Relaxed crystal structures

Ni7CuAs (P42/mnm), relaxed in PBEsol:
{"group": "P4_2/mnm", "cell": {"a": 10.515, "c": 3.503}, "sites": [["As", "4f", 0.2534, 0.2534, 0], ["Cu", "4f", 0.0819, 0.0819, 0], ["Ni", "4f", 0.4163, 0.4163, 0], ["Ni", "8i", 0.0829, 0.4188, 0], ["Ni", "8i", 0.0817, 0.7489, 0], ["Ni", "8i", 0.2489, 0.5838, 0]]}
